Relaxed point defects in SiGe (I-4m2)

Each is one defect in a periodic cell, named by the atoms that it adds and removes. Nearby atoms may have rearranged, and its site needn't be the most stable one. Unless it was free, the lattice is the bulk crystal's, which may come from another functional.

One interstitial Ge atom (Ge46Si45, charge -4), loosely relaxed in r2SCAN:
91
Lattice="11.7795 0 0 0 11.7795 0 5.8898 5.8898 13.8815" pbc="T T T"
Si 0.024 0.002 0.003
Si 7.909 0.038 0.003
Si 0.009 3.929 0.009
Si 7.869 3.947 0.039
Si 3.9 7.773 0.001
Si 0.015 7.855 0.032
Si 3.874 11.735 0.008
Si 7.861 7.855 0.077
Si 3.93 1.925 1.308
Si 11.796 1.96 1.349
Si 3.913 5.802 1.301
Si 7.916 9.849 1.348
Si 7.893 1.985 1.352
Si 7.863 5.895 1.397
Si 11.786 5.887 1.369
Si 3.893 9.603 1.449
Si 11.81 9.828 1.363
Si 5.742 10.914 1.642
Si 1.987 1.961 2.665
Si 5.908 1.957 2.651
Si 9.845 1.968 2.696
Si 1.976 5.888 2.686
Si 5.848 5.905 2.656
Si 9.832 5.894 2.72
Si 1.932 9.767 2.693
Si 9.866 9.802 2.68
Ge 5.056 8.083 3.272
Ge 6.979 9.496 3.631
Ge 1.975 11.764 4.035
Ge 1.992 3.918 4.073
Ge 9.839 3.921 4.101
Ge 5.945 3.959 4.05
Ge 1.9 7.83 4.126
Ge 9.74 7.844 4.132
Ge 5.961 11.8 4.068
Ge 9.852 11.773 4.07
Ge 3.966 7.819 5.448
Ge 3.978 3.92 5.502
Ge 11.816 3.919 5.544
Ge 7.635 7.761 5.48
Ge 11.717 7.815 5.54
Ge 3.953 11.755 5.46
Ge 11.813 11.765 5.52
Ge 7.882 3.938 5.569
Ge 7.916 11.799 5.575
Ge 4 5.882 6.946
Ge 7.941 9.749 6.926
Ge 3.972 9.794 6.893
Ge 3.973 13.721 6.93
Ge 7.97 5.893 7.032
Ge 11.814 5.873 7.01
Ge 11.802 9.795 6.966
Ge 11.819 13.727 6.982
Ge 7.942 13.756 7.012
Ge 5.938 9.834 8.321
Ge 5.95 5.857 8.395
Ge 13.813 5.883 8.403
Ge 9.846 9.815 8.42
Ge 13.798 9.802 8.367
Ge 5.932 13.743 8.39
Ge 13.794 13.744 8.407
Ge 9.885 5.836 8.496
Ge 9.876 13.766 8.469
Ge 5.902 7.879 9.762
Ge 13.772 7.857 9.841
Ge 5.898 11.764 9.812
Ge 13.766 11.764 9.841
Ge 9.863 7.853 9.87
Ge 9.852 11.769 9.873
Ge 5.908 15.694 9.854
Ge 13.776 15.706 9.881
Ge 9.888 15.686 9.959
Si 7.836 7.845 11.174
Si 15.758 7.872 11.195
Si 7.852 11.766 11.21
Si 15.73 11.788 11.235
Si 11.82 7.819 11.257
Si 11.812 11.771 11.266
Si 7.861 15.694 11.253
Si 11.836 15.701 11.33
Si 15.744 15.718 11.265
Si 7.844 5.918 12.524
Si 15.763 5.946 12.541
Si 7.847 9.793 12.518
Si 7.845 13.717 12.544
Si 11.779 5.883 12.643
Si 11.797 9.793 12.571
Si 15.711 9.822 12.555
Si 11.807 13.733 12.619
Si 15.706 13.746 12.595
Si 9.792 9.762 13.863

One interstitial Ge atom (Ge46Si45, charge -1, atomic moments summing to 0.3 μB), loosely relaxed in r2SCAN:
91
Lattice="11.7795 0 0 0 11.7795 0 5.8898 5.8898 13.8815" pbc="T T T"
Si 0.017 0.013 0.025
Si 3.933 0.014 0.011
Si 7.858 0.033 0.001
Si 0.02 3.929 0.014
Si 7.851 3.864 0.006
Si 0.066 7.875 0.008
Si 3.932 7.866 0.015
Ge 8.972 8.023 0.921
Si 3.927 5.894 1.333
Si 11.802 5.902 1.339
Si 7.868 1.939 1.364
Si 3.937 1.976 1.354
Si 11.792 1.976 1.363
Si 7.848 5.781 1.35
Si 3.934 9.833 1.35
Si 11.794 9.837 1.37
Si 7.866 10.019 1.479
Si 5.881 5.904 2.649
Si 1.977 1.975 2.693
Si 5.902 1.971 2.683
Si 9.835 1.989 2.703
Si 1.973 5.896 2.676
Si 9.832 5.927 2.661
Si 1.979 9.837 2.69
Si 5.874 9.856 2.702
Si 9.861 9.926 2.768
Ge 5.905 7.862 4.043
Ge 1.984 3.939 4.078
Ge 5.914 3.948 4.055
Ge 9.863 3.961 4.073
Ge 1.974 7.861 4.063
Ge 9.842 7.884 4.072
Ge 1.989 11.797 4.09
Ge 5.896 11.808 4.094
Ge 9.883 11.861 4.149
Ge 3.954 3.936 5.515
Ge 7.883 3.93 5.497
Ge 11.808 3.928 5.534
Ge 7.864 7.844 5.486
Ge 3.946 7.856 5.499
Ge 11.799 7.861 5.522
Ge 3.945 11.797 5.543
Ge 7.872 11.801 5.526
Ge 11.833 11.821 5.573
Ge 7.859 5.891 6.935
Ge 7.849 9.8 6.91
Ge 3.941 5.9 6.953
Ge 11.802 5.902 6.955
Ge 3.947 9.812 6.951
Ge 11.798 9.82 6.956
Ge 3.944 13.761 6.973
Ge 7.851 13.764 6.961
Ge 11.817 13.774 6.999
Ge 9.8 9.786 8.342
Ge 5.905 5.88 8.39
Ge 9.821 5.888 8.37
Ge 13.758 5.897 8.399
Ge 5.916 9.807 8.377
Ge 13.758 9.81 8.385
Ge 5.902 13.725 8.417
Ge 9.817 13.741 8.39
Ge 13.769 13.759 8.421
Ge 5.899 7.848 9.827
Ge 9.817 7.846 9.816
Ge 13.753 7.858 9.846
Ge 5.866 11.744 9.848
Ge 9.769 11.734 9.771
Ge 13.725 11.774 9.825
Ge 5.893 15.7 9.848
Ge 9.813 15.715 9.824
Ge 13.753 15.719 9.855
Si 7.86 7.856 11.215
Si 11.772 7.855 11.214
Si 15.724 7.855 11.228
Si 7.849 11.781 11.205
Si 11.712 11.758 11.156
Si 7.864 15.71 11.227
Si 11.773 15.731 11.21
Si 15.703 15.735 11.236
Si 15.658 11.767 11.25
Si 7.864 9.823 12.543
Si 11.779 9.82 12.534
Si 11.663 13.739 12.456
Si 15.804 13.756 12.509
Si 7.86 5.898 12.554
Si 11.782 5.903 12.551
Si 15.722 5.905 12.569
Si 15.718 9.803 12.571
Si 7.902 13.747 12.55
Si 13.619 12.657 12.985
Si 9.824 9.817 13.88

One interstitial Ge atom (Ge46Si45, charge -3, atomic moments summing to 0.4 μB), loosely relaxed in r2SCAN:
91
Lattice="11.7795 0 0 0 11.7795 0 5.8898 5.8898 13.8815" pbc="T T T"
Si 0.014 0.003 0
Si 7.884 0.035 -0.001
Si 0.007 3.93 0.009
Si 7.871 3.947 0.033
Si 3.912 7.793 0.003
Si 0.02 7.854 0.029
Si 3.871 11.725 0.009
Si 7.864 7.852 0.072
Si 3.927 1.927 1.309
Si 11.794 1.962 1.346
Si 3.92 5.816 1.304
Si 7.958 9.854 1.343
Si 7.887 1.981 1.352
Si 7.86 5.891 1.396
Si 11.788 5.887 1.369
Si 3.913 9.644 1.441
Si 11.816 9.826 1.359
Si 5.805 10.966 1.752
Si 5.903 1.967 2.647
Si 1.984 1.965 2.665
Si 9.843 1.964 2.694
Si 1.979 5.894 2.684
Si 5.854 5.91 2.662
Si 9.832 5.888 2.716
Si 1.947 9.775 2.69
Si 9.878 9.789 2.7
Ge 5.071 8.099 3.267
Ge 7.001 9.518 3.655
Ge 1.977 11.769 4.035
Ge 1.99 3.922 4.068
Ge 9.839 3.917 4.096
Ge 5.937 3.962 4.054
Ge 1.91 7.836 4.122
Ge 9.742 7.828 4.141
Ge 9.855 11.771 4.072
Ge 5.966 11.856 4.129
Ge 3.976 7.82 5.444
Ge 3.971 3.92 5.5
Ge 11.814 3.916 5.536
Ge 7.636 7.745 5.494
Ge 11.724 7.815 5.536
Ge 3.937 11.752 5.484
Ge 11.817 11.766 5.522
Ge 7.88 3.927 5.559
Ge 7.94 11.766 5.595
Ge 3.997 5.883 6.94
Ge 7.938 9.724 6.949
Ge 3.966 9.781 6.906
Ge 3.964 13.725 6.933
Ge 7.961 5.872 7.033
Ge 11.814 5.871 6.998
Ge 11.801 9.793 6.962
Ge 7.924 13.748 7.005
Ge 11.817 13.729 6.975
Ge 5.931 9.826 8.335
Ge 5.942 5.851 8.393
Ge 13.808 5.881 8.394
Ge 9.852 9.813 8.424
Ge 13.789 9.797 8.372
Ge 5.922 13.736 8.39
Ge 13.787 13.743 8.405
Ge 9.885 5.837 8.481
Ge 9.87 13.756 8.452
Ge 13.765 7.846 9.839
Ge 5.895 7.868 9.767
Ge 5.9 11.762 9.817
Ge 13.769 11.763 9.835
Ge 5.902 15.689 9.849
Ge 9.852 7.848 9.863
Ge 9.851 11.771 9.869
Ge 9.878 15.681 9.937
Ge 13.773 15.706 9.868
Si 7.832 7.848 11.173
Si 11.806 7.824 11.246
Si 15.748 7.868 11.196
Si 7.856 11.77 11.211
Si 15.728 11.787 11.232
Si 7.859 15.697 11.242
Si 11.814 11.769 11.254
Si 11.83 15.695 11.304
Si 15.737 15.711 11.254
Si 7.837 5.917 12.521
Si 15.744 5.93 12.538
Si 7.843 9.794 12.518
Si 7.856 13.727 12.545
Si 11.77 5.887 12.616
Si 11.795 9.795 12.57
Si 15.713 9.821 12.553
Si 11.808 13.728 12.606
Si 15.712 13.747 12.59
Si 9.79 9.767 13.86

One interstitial Si atom (Ge45Si46, charge +2), relaxed in r2SCAN:
91
Lattice="11.7795 0 0 0 11.7795 0 5.8898 5.8898 13.8815" pbc="T T T"
Si 3.901 3.93 0.012
Si 7.842 3.936 0.04
Si 11.757 3.934 0.018
Si 3.904 7.853 0.018
Si 7.83 7.854 0.034
Si 11.755 7.852 0.025
Si 3.904 11.779 0.012
Si 7.842 11.768 0.041
Si 11.755 11.776 0.02
Si 3.89 1.965 1.335
Si 11.768 1.966 1.339
Si 7.833 1.964 1.359
Si 3.897 5.893 1.352
Si 7.834 5.897 1.372
Si 11.759 5.893 1.361
Si 3.894 9.816 1.352
Si 7.833 9.811 1.375
Si 11.76 9.815 1.359
Si 1.94 1.965 2.679
Si 5.848 1.967 2.656
Si 9.81 1.965 2.663
Si 1.939 5.89 2.686
Si 5.862 5.887 2.68
Si 9.796 5.892 2.692
Si 1.938 9.82 2.688
Si 5.858 9.823 2.679
Si 9.798 9.816 2.692
Ge 5.831 3.918 4.046
Ge 5.828 11.794 4.043
Ge 9.828 11.791 4.049
Ge 1.94 3.927 4.062
Ge 9.824 3.919 4.052
Ge 1.936 7.855 4.06
Ge 5.824 7.858 4.053
Ge 9.823 7.857 4.074
Ge 1.939 11.785 4.063
Ge 7.826 3.818 5.423
Ge 7.826 11.894 5.415
Ge 3.894 3.924 5.514
Ge 11.766 3.915 5.514
Ge 3.882 7.862 5.512
Ge 7.815 7.865 5.46
Ge 11.769 7.853 5.519
Ge 3.894 11.798 5.512
Ge 11.766 11.795 5.515
Ge 7.809 5.763 6.877
Ge 3.874 5.896 6.933
Ge 11.791 5.884 6.935
Ge 3.869 9.826 6.935
Ge 11.785 9.821 6.932
Ge 7.806 9.954 6.879
Ge 3.892 13.749 6.954
Ge 7.83 13.743 6.984
Ge 11.77 13.745 6.959
Ge 9.846 5.821 8.395
Ge 5.802 5.854 8.423
Ge 13.723 5.873 8.411
Ge 7.857 7.854 8.369
Ge 5.797 9.849 8.424
Ge 13.714 9.828 8.409
Ge 9.846 9.874 8.398
Ge 5.849 13.743 8.386
Ge 9.811 13.735 8.389
Ge 13.723 13.74 8.402
Ge 13.739 7.851 9.823
Ge 13.722 11.785 9.849
Ge 13.726 15.694 9.849
Si 5.803 7.85 9.889
Ge 9.922 7.842 9.931
Ge 5.855 11.81 9.87
Ge 9.796 11.808 9.874
Ge 5.861 15.673 9.873
Ge 9.801 15.666 9.873
Si 7.824 11.788 11.232
Si 11.769 11.781 11.24
Si 15.671 11.78 11.245
Si 7.83 15.687 11.235
Si 11.775 15.696 11.24
Si 15.675 15.696 11.246
Si 7.814 7.846 11.253
Si 11.872 7.849 11.318
Si 15.658 7.848 11.256
Si 7.829 5.864 12.564
Si 11.775 5.862 12.588
Si 15.683 5.878 12.571
Si 7.829 9.835 12.559
Si 11.773 9.837 12.589
Si 15.685 9.819 12.57
Si 7.828 13.738 12.574
Si 11.761 13.739 12.574
Si 15.68 13.739 12.578

One interstitial Si atom (Ge45Si46, charge -2), loosely relaxed in r2SCAN:
91
Lattice="11.7795 0 0 0 11.7795 0 5.8898 5.8898 13.8815" pbc="T T T"
Si 0.013 0.01 0.025
Si 3.932 0.015 0.011
Si 7.857 0.025 0.004
Si 0.021 3.931 0.015
Si 3.938 3.934 0.002
Si 7.849 3.868 0.023
Si 0.086 7.879 -0.001
Si 3.915 7.87 0.017
Si 8.93 8.014 0.923
Si 7.845 5.842 1.3
Si 3.927 5.9 1.337
Si 11.808 5.91 1.331
Si 7.871 1.932 1.359
Si 3.939 1.98 1.353
Si 11.793 1.975 1.362
Si 3.926 9.833 1.351
Si 11.799 9.83 1.363
Si 7.869 9.961 1.433
Si 5.892 5.912 2.631
Si 9.817 5.947 2.61
Si 1.977 1.972 2.692
Si 5.906 1.968 2.678
Si 9.836 1.981 2.701
Si 1.971 5.898 2.672
Si 1.973 9.836 2.686
Si 5.879 9.848 2.678
Si 9.851 9.881 2.72
Ge 5.923 3.953 4.042
Ge 9.871 3.973 4.049
Ge 5.905 7.863 4.036
Ge 1.985 3.939 4.078
Ge 1.975 7.861 4.063
Ge 9.84 7.875 4.056
Ge 1.989 11.792 4.09
Ge 5.9 11.798 4.08
Ge 9.886 11.827 4.115
Ge 3.961 3.932 5.511
Ge 7.893 3.93 5.487
Ge 11.805 3.921 5.532
Ge 7.866 7.843 5.481
Ge 3.949 7.853 5.499
Ge 11.798 7.853 5.52
Ge 3.951 11.792 5.539
Ge 7.881 11.797 5.51
Ge 11.826 11.811 5.564
Ge 7.854 5.89 6.932
Ge 7.855 9.801 6.905
Ge 3.942 5.894 6.956
Ge 11.807 5.896 6.957
Ge 3.951 9.81 6.955
Ge 11.808 9.815 6.958
Ge 3.951 13.757 6.977
Ge 7.855 13.76 6.954
Ge 11.82 13.766 6.997
Ge 9.806 9.791 8.343
Ge 5.903 5.869 8.4
Ge 9.819 5.893 8.366
Ge 13.758 5.89 8.408
Ge 5.923 9.813 8.378
Ge 13.765 9.824 8.4
Ge 5.909 13.709 8.427
Ge 9.82 13.74 8.39
Ge 13.77 13.75 8.429
Ge 5.896 7.848 9.829
Ge 9.818 7.85 9.819
Ge 13.754 7.859 9.849
Ge 9.786 11.737 9.783
Ge 9.81 15.72 9.82
Ge 5.863 11.733 9.875
Ge 13.74 11.785 9.863
Ge 5.881 15.685 9.864
Ge 13.75 15.708 9.87
Si 7.86 7.859 11.217
Si 11.774 7.865 11.221
Si 15.722 7.861 11.238
Si 7.86 11.783 11.208
Si 11.722 11.767 11.18
Si 7.864 15.709 11.228
Si 11.761 15.736 11.217
Si 15.662 11.797 11.307
Si 15.693 15.719 11.267
Si 7.868 9.827 12.547
Si 11.782 9.824 12.542
Si 7.907 13.748 12.55
Si 11.64 13.755 12.472
Si 7.856 5.898 12.554
Si 11.782 5.912 12.551
Si 15.718 5.906 12.567
Si 15.715 9.806 12.58
Si 15.771 13.775 12.601
Si 13.598 12.723 12.968

One interstitial Si atom (Ge45Si46, charge -1, atomic moments summing to 0.3 μB), loosely relaxed in r2SCAN:
91
Lattice="11.7795 0 0 0 11.7795 0 5.8898 5.8898 13.8815" pbc="T T T"
Si 0.018 0.013 0.024
Si 3.936 0.012 0.01
Si 7.861 0.017 0.001
Si 0.021 3.93 0.016
Si 3.935 3.929 0
Si 7.85 3.862 0.014
Si 0.081 7.877 0.016
Si 3.931 7.866 0.017
Si 8.95 7.992 0.896
Si 7.85 5.799 1.347
Si 3.928 5.895 1.335
Si 11.807 5.905 1.339
Si 7.869 1.928 1.363
Si 3.938 1.975 1.352
Si 11.792 1.975 1.363
Si 3.937 9.832 1.352
Si 11.8 9.836 1.369
Si 7.881 9.956 1.441
Si 9.827 5.957 2.641
Si 1.978 1.974 2.692
Si 5.903 1.968 2.681
Si 9.835 1.989 2.703
Si 1.976 5.895 2.68
Si 5.883 5.907 2.652
Si 1.982 9.837 2.692
Si 5.887 9.843 2.689
Si 9.857 9.897 2.743
Ge 5.901 7.862 4.048
Ge 1.986 3.938 4.079
Ge 5.919 3.946 4.052
Ge 9.861 3.974 4.059
Ge 1.975 7.862 4.066
Ge 9.84 7.887 4.077
Ge 1.991 11.797 4.089
Ge 5.904 11.799 4.083
Ge 9.88 11.843 4.128
Ge 3.958 3.935 5.513
Ge 7.886 3.932 5.495
Ge 11.805 3.929 5.528
Ge 7.86 7.847 5.492
Ge 3.944 7.857 5.506
Ge 11.801 7.863 5.525
Ge 3.951 11.794 5.536
Ge 7.877 11.799 5.519
Ge 11.828 11.817 5.561
Ge 7.856 5.89 6.937
Ge 7.844 9.805 6.916
Ge 3.942 5.897 6.955
Ge 11.801 5.9 6.955
Ge 3.947 9.816 6.955
Ge 11.8 9.825 6.957
Ge 3.949 13.759 6.97
Ge 7.852 13.762 6.956
Ge 11.813 13.772 6.99
Ge 9.8 9.786 8.342
Ge 5.903 5.879 8.396
Ge 9.821 5.89 8.37
Ge 13.758 5.896 8.398
Ge 5.911 9.818 8.387
Ge 13.759 9.816 8.389
Ge 5.904 13.725 8.419
Ge 9.817 13.74 8.387
Ge 13.768 13.758 8.414
Ge 9.817 7.847 9.819
Ge 5.899 7.851 9.829
Ge 13.754 7.859 9.844
Ge 9.766 11.735 9.771
Ge 13.724 11.781 9.83
Ge 9.812 15.715 9.819
Ge 5.85 11.755 9.867
Ge 5.891 15.696 9.854
Ge 13.753 15.716 9.854
Si 7.86 7.858 11.216
Si 11.775 7.858 11.215
Si 15.723 7.862 11.229
Si 7.845 11.783 11.205
Si 11.708 11.759 11.155
Si 7.866 15.71 11.227
Si 11.771 15.732 11.206
Si 15.7 15.734 11.246
Si 15.637 11.789 11.285
Si 11.785 5.903 12.549
Si 7.864 9.826 12.545
Si 11.782 9.822 12.537
Si 7.906 13.747 12.549
Si 11.656 13.741 12.453
Si 7.862 5.898 12.553
Si 15.723 5.91 12.566
Si 15.715 9.807 12.577
Si 15.807 13.776 12.56
Si 13.62 12.68 13.005
